Relaxed crystal structures

Pt5Te4 (P21/c), relaxed in r2SCAN+rVV10:
{"group": "P2_1/c", "cell": {"a": 6.91, "b": 4.893, "c": 11.719, "beta": 101.82}, "sites": [["Pt", "2a", 0, 0, 0], ["Pt", "4e", 0.2219, 0.1649, 0.6717], ["Pt", "4e", 0.3306, 0.6648, 0.0058], ["Te", "4e", 0.0892, 0.1365, 0.3614], ["Te", "4e", 0.4808, 0.5449, 0.356]]}

Ni3IrTe8 (C2/m), relaxed in r2SCAN+rVV10:
{"group": "C2/m", "cell": {"a": 10.622, "b": 7.783, "c": 8.548, "beta": 127.95}, "sites": [["Ni", "2a", 0, 0, 0], ["Ni", "4f", 0.25, 0.25, 0.5], ["Ir", "2b", 0, 0.5, 0], ["Te", "4i", 0.0487, 0, 0.3346], ["Te", "4i", 0.4499, 0, 0.6584], ["Te", "8j", 0.2084, 0.246, 0.1655]]}
